Relaxed structures from a DFT study of these cases:
- solid Zn(C7H10N2)(acac)2 (C7H10N2 has SMILES CN(C)c1ccncc1); molecular crystal, 2 formula units per primitive cell
- gaseous Zn(C7H10N2)(acac)2 (C7H10N2 has SMILES CN(C)c1ccncc1); 2 formula units per primitive cell

They can include metastable forms, forms that only their symmetry keeps from distorting, and reference structures, such as a clean host or a free molecule. Many lattices were held, and may come from another functional.

The crystal (ZnC17H24N2O4), relaxed in rev-vdW-DF2 with the lattice free:
{"group": "Fdd2", "cell": {"a": 11.337, "b": 27.184, "c": 11.204}, "sites": [["C", "8a", 0, 0, 0.1722], ["C", "16b", 0.0064, 0.3681, 0.4251], ["C", "16b", 0.0462, 0.3903, 0.1059], ["C", "16b", 0.0676, 0.0895, 0.5985], ["C", "16b", 0.0883, 0.3671, 0.7802], ["C", "16b", 0.1006, 0.494, 0.4822], ["C", "16b", 0.1057, 0.4941, 0.6053], ["C", "16b", 0.1076, 0.1605, 0.9196], ["C", "16b", 0.1108, 0.4984, 0.8592], ["H", "16b", 0.0037, 0.4022, 0.3729], ["H", "16b", 0.0258, 0.3772, 0.5191], ["H", "16b", 0.0301, 0.3863, 0.8442], ["H", "16b", 0.0329, 0.3412, 0.7298], ["H", "16b", 0.0584, 0.2393, 0.3978], ["H", "16b", 0.0612, 0.3553, 0.0606], ["H", "16b", 0.0698, 0.2383, 0.1796], ["H", "16b", 0.0763, 0.2754, 0.5725], ["H", "16b", 0.0792, 0.3447, 0.3926], ["H", "16b", 0.0939, 0.007, 0.4533], ["H", "16b", 0.0974, 0.2117, 0.6048], ["H", "16b", 0.1245, 0.1448, 0.4693], ["N", "8a", 0, 0, 0.2933], ["N", "8a", 0, 0, 0.9187], ["O", "16b", 0.1019, 0.0489, 0.6473], ["O", "16b", 0.1089, 0.2014, 0.9762], ["Zn", "8a", 0, 0, 0.7361]]}

A free molecule (17 C, 24 H, 2 N, 4 O and 1 Zn atoms), relaxed in rev-vdW-DF2:
48
pbc="F F F"
H -3.997 -1.278 -0.464
H -0.949 -3.965 1.096
H 3.891 1.6 2.798
H 0.997 3.581 -3.423
H -2.23 0.438 -0.649
H 0.657 -2.105 0.85
H 3.841 -1.819 2.331
H 4.958 -0.435 2.56
H 4.699 -1.149 0.934
H 2.125 4.425 2.034
H 3.035 3.662 3.38
H 1.243 3.725 3.4
H 4.002 2.07 -2.817
H 3.026 2.763 -4.154
H 3.203 0.988 -3.968
H -2.332 3.418 -2.524
H -1.061 4.566 -3.058
H -1.558 4.479 -1.336
H -2.44 -5.586 0.336
H -4.086 -5.757 0.994
H -2.803 -5.038 1.998
H -5.414 -2.74 0.668
H -5.046 -3.283 -0.995
H -5.555 -4.463 0.237
O 2.129 -0.447 0.858
O 0.969 2.155 1.299
O 1.916 0.904 -1.667
O -0.684 1.978 -1.043
C -2.983 -1.528 -0.158
C -1.3 -3.012 0.705
C 3.045 1.329 2.167
C 0.859 2.809 -2.666
C -2.654 -2.813 0.339
C -2.003 -0.558 -0.264
C -0.39 -1.979 0.57
C 3.048 0.038 1.602
C 2.022 2.285 2.019
C 1.89 1.862 -2.519
C -0.353 2.819 -1.946
N -3.587 -3.802 0.458
N -0.716 -0.759 0.092
C 4.215 -0.883 1.887
C 2.131 3.598 2.762
C 3.095 1.942 -3.429
C -1.376 3.892 -2.25
C -3.204 -5.108 0.973
C -4.967 -3.554 0.072
Zn 0.692 0.733 -0.088

A free molecule (17 C, 24 H, 2 N, 4 O and 1 Zn atoms), relaxed in rev-vdW-DF2:
48
pbc="F F F"
H 1.303 3.537 -1.848
H 3.792 -0.034 -1.802
H -3.046 1.217 3.861
H -1.965 -4.662 -0.273
H -0.378 2.246 -0.58
H 1.971 -1.15 -0.561
H -4.062 2.862 2.597
H -4.244 2.389 0.876
H -2.997 3.56 1.334
H -1.672 -1.793 4.738
H -2.146 -0.209 5.436
H -0.422 -0.608 5.144
H -4.081 -4.073 -0.975
H -4.134 -2.525 -1.881
H -4.671 -2.569 -0.195
H 1.482 -4.602 -0.248
H 0.079 -5.6 0.255
H 0.992 -4.625 1.453
H 4.383 4.287 -3.584
H 3.357 4.584 -2.159
H 2.623 4.047 -3.698
H 5.489 1.531 -2.111
H 4.756 0.995 -3.652
H 5.586 2.568 -3.556
O -1.84 1.251 0.762
O -0.694 -0.724 2.521
O -2.325 -1.352 -0.358
O 0.303 -2.308 0.338
C 1.516 2.501 -1.59
C 2.89 0.528 -1.566
C -2.405 0.868 3.051
C -1.617 -3.634 -0.17
C 2.736 1.881 -1.959
C 0.565 1.788 -0.884
C 1.88 -0.107 -0.868
C -2.523 1.522 1.807
C -1.504 -0.172 3.347
C -2.544 -2.612 -0.448
C -0.268 -3.441 0.192
N 3.704 2.547 -2.653
N 0.724 0.498 -0.518
C -3.521 2.65 1.665
C -1.447 -0.715 4.758
C -3.937 -2.988 -0.901
C 0.609 -4.653 0.421
C 3.501 3.934 -3.04
C 4.942 1.872 -3.008
Zn -0.74 -0.509 0.53
